Relaxed surfaces of PdSbS (Pca21)

Miller indices refer to the conventional cell with roughly a = 6.2 Å, b = 6.2 Å, c = 6.2 Å. A slab's termination, or an adsorbate's site, needn't be the most stable one. Unless it was free, the lattice is the bulk crystal's, which may come from another functional.

A (010) slab (8 Pd, 8 S and 8 Sb atoms), relaxed in r2SCAN:
24
Lattice="6.233 0 0 0 6.3065 0 0 0 25.0403" pbc="T T F"
S 0.805 0.916 7.18
S 2.311 4.069 7.18
Pd 2.995 0.074 7.881
Pd 0.121 3.227 7.881
Sb 3.805 2.525 8.418
Sb 5.545 5.678 8.418
Sb 0.705 2.332 10.306
Sb 2.412 5.485 10.306
Pd 3.156 3.035 11.041
Pd 6.194 6.188 11.041
S 3.826 0.614 11.738
S 5.524 3.768 11.738
S 0.709 0.614 13.302
S 2.407 3.768 13.302
Pd 0.039 3.035 14
Pd 3.077 6.188 14
Sb 3.821 2.332 14.734
Sb 5.528 5.485 14.734
Sb 0.688 2.525 16.622
Sb 2.428 5.678 16.622
Pd 6.112 0.074 17.159
Pd 3.238 3.227 17.159
S 3.922 0.916 17.86
S 5.428 4.069 17.86

A (010) slab with H added as an adsorbate (1 H, 8 Pd, 8 S and 8 Sb atoms), relaxed in r2SCAN with the first 12 atoms held:
25
Lattice="6.233 0 0 0 6.3065 0 0 0 25.0403" pbc="T T F"
S 0.805 0.916 5.93
S 2.311 4.069 5.93
Pd 2.995 0.074 6.631
Pd 0.121 3.227 6.631
Sb 3.805 2.525 7.168
Sb 5.545 5.678 7.168
Sb 0.705 2.332 9.056
Sb 2.412 5.485 9.056
Pd 3.156 3.035 9.791
Pd 6.194 6.188 9.791
S 3.826 0.614 10.488
S 5.524 3.768 10.488
S 0.726 0.609 12.05
S 2.418 3.744 12.078
Pd 0.052 3.031 12.742
Pd 3.097 6.203 12.766
Sb 3.848 2.334 13.516
Sb 5.551 5.482 13.482
Sb 0.709 2.486 15.334
Sb 2.396 5.623 15.354
Pd 6.146 0.004 15.925
Pd 3.215 3.24 15.929
S 5.461 4.019 16.615
S 3.983 0.879 16.762
H 3.635 0.251 17.91

A (010) slab with H added as an adsorbate (1 H, 8 Pd, 8 S and 8 Sb atoms), relaxed in r2SCAN with the first 12 atoms held:
25
Lattice="6.233 0 0 0 6.3065 0 0 0 25.0403" pbc="T T F"
S 0.805 0.916 5.93
S 2.311 4.069 5.93
Pd 2.995 0.074 6.631
Pd 0.121 3.227 6.631
Sb 3.805 2.525 7.168
Sb 5.545 5.678 7.168
Sb 0.705 2.332 9.056
Sb 2.412 5.485 9.056
Pd 3.156 3.035 9.791
Pd 6.194 6.188 9.791
S 3.826 0.614 10.488
S 5.524 3.768 10.488
S 0.684 0.565 12.095
S 2.374 3.707 12.102
Pd 3.069 6.165 12.666
Pd 6.225 2.994 12.795
Sb 3.778 2.265 13.541
Sb 5.476 5.44 13.514
H 2.592 5.797 14.298
Sb 0.569 2.295 15.409
Pd 3.092 2.963 16.04
Pd 5.899 6.171 16.037
Sb 2.168 5.399 16.078
S 5.293 3.838 16.654
S 3.784 0.734 16.854

A (010) slab with H added as an adsorbate (1 H, 8 Pd, 8 S and 8 Sb atoms), relaxed in r2SCAN with the first 12 atoms held:
25
Lattice="6.233 0 0 0 6.3065 0 0 0 25.0403" pbc="T T F"
S 0.805 0.916 5.93
S 2.311 4.069 5.93
Pd 2.995 0.074 6.631
Pd 0.121 3.227 6.631
Sb 3.805 2.525 7.168
Sb 5.545 5.678 7.168
Sb 0.705 2.332 9.056
Sb 2.412 5.485 9.056
Pd 3.156 3.035 9.791
Pd 6.194 6.188 9.791
S 3.826 0.614 10.488
S 5.524 3.768 10.488
S 0.725 0.589 12.057
S 2.404 3.764 12.082
Pd 0.057 3.032 12.765
Pd 3.086 6.189 12.767
Sb 3.838 2.331 13.512
Sb 5.534 5.476 13.49
Sb 0.666 2.46 15.384
Sb 2.43 5.65 15.389
Pd 6.117 6.302 15.937
Pd 3.165 3.171 15.975
S 5.448 4.005 16.628
S 3.914 0.824 16.683
H 2.566 3.556 17.387

A (010) slab with O2H added as an adsorbate (1 H, 2 O, 8 Pd, 8 S and 8 Sb atoms), relaxed in r2SCAN with the first 12 atoms held:
27
Lattice="6.233 0 0 0 6.3065 0 0 0 25.0403" pbc="T T F"
S 0.805 0.916 5.93
S 2.311 4.069 5.93
Pd 2.995 0.074 6.631
Pd 0.121 3.227 6.631
Sb 3.805 2.525 7.168
Sb 5.545 5.678 7.168
Sb 0.705 2.332 9.056
Sb 2.412 5.485 9.056
Pd 3.156 3.035 9.791
Pd 6.194 6.188 9.791
S 3.826 0.614 10.488
S 5.524 3.768 10.488
S 0.711 0.588 12.075
S 2.396 3.756 12.09
Pd 0.035 3.015 12.749
Pd 3.069 6.158 12.787
Sb 3.818 2.288 13.504
Sb 5.512 5.457 13.484
Sb 0.655 2.46 15.299
Sb 2.42 5.655 15.523
Pd 6.114 0.007 15.908
Pd 3.177 3.177 15.857
S 5.45 4.007 16.54
S 3.945 0.856 16.714
O 2.235 4.483 17.464
H 3.376 5.677 18.399
O 3.055 4.77 18.587

A (010) slab with O2H added as an adsorbate (1 H, 2 O, 8 Pd, 8 S and 8 Sb atoms), relaxed in r2SCAN with the first 12 atoms held:
27
Lattice="6.233 0 0 0 6.3065 0 0 0 25.0403" pbc="T T F"
S 0.805 0.916 5.93
S 2.311 4.069 5.93
Pd 2.995 0.074 6.631
Pd 0.121 3.227 6.631
Sb 3.805 2.525 7.168
Sb 5.545 5.678 7.168
Sb 0.705 2.332 9.056
Sb 2.412 5.485 9.056
Pd 3.156 3.035 9.791
Pd 6.194 6.188 9.791
S 3.826 0.614 10.488
S 5.524 3.768 10.488
S 0.687 0.552 12.095
S 2.381 3.728 12.112
Pd 0.008 2.975 12.761
Pd 3.037 6.095 12.76
Sb 3.79 2.214 13.484
Sb 5.466 5.411 13.475
Sb 0.657 2.44 15.322
Sb 2.338 5.55 15.781
Pd 6.065 0.019 15.875
Pd 3.212 3.067 15.891
S 3.981 0.891 16.643
S 5.418 4.003 16.562
O 1.951 5.147 17.802
O 2.482 3.834 18.13
H 3.303 4.065 18.593

A (010) slab with O2H added as an adsorbate (1 H, 2 O, 8 Pd, 8 S and 8 Sb atoms), relaxed in r2SCAN with the first 12 atoms held:
27
Lattice="6.233 0 0 0 6.3065 0 0 0 25.0403" pbc="T T F"
S 0.805 0.916 5.93
S 2.311 4.069 5.93
Pd 2.995 0.074 6.631
Pd 0.121 3.227 6.631
Sb 3.805 2.525 7.168
Sb 5.545 5.678 7.168
Sb 0.705 2.332 9.056
Sb 2.412 5.485 9.056
Pd 3.156 3.035 9.791
Pd 6.194 6.188 9.791
S 3.826 0.614 10.488
S 5.524 3.768 10.488
S 0.719 0.586 12.055
S 2.407 3.76 12.087
Pd 0.05 3.019 12.76
Pd 3.082 6.177 12.763
Sb 3.831 2.32 13.527
Sb 5.533 5.459 13.478
Sb 2.449 5.605 15.348
Sb 0.66 2.44 15.35
Pd 3.161 3.101 15.948
Pd 6.15 6.283 15.906
S 3.956 0.785 16.61
S 5.49 3.987 16.619
O 2.504 3.316 17.909
O 2.02 4.598 18.227
H 1.061 4.443 18.302
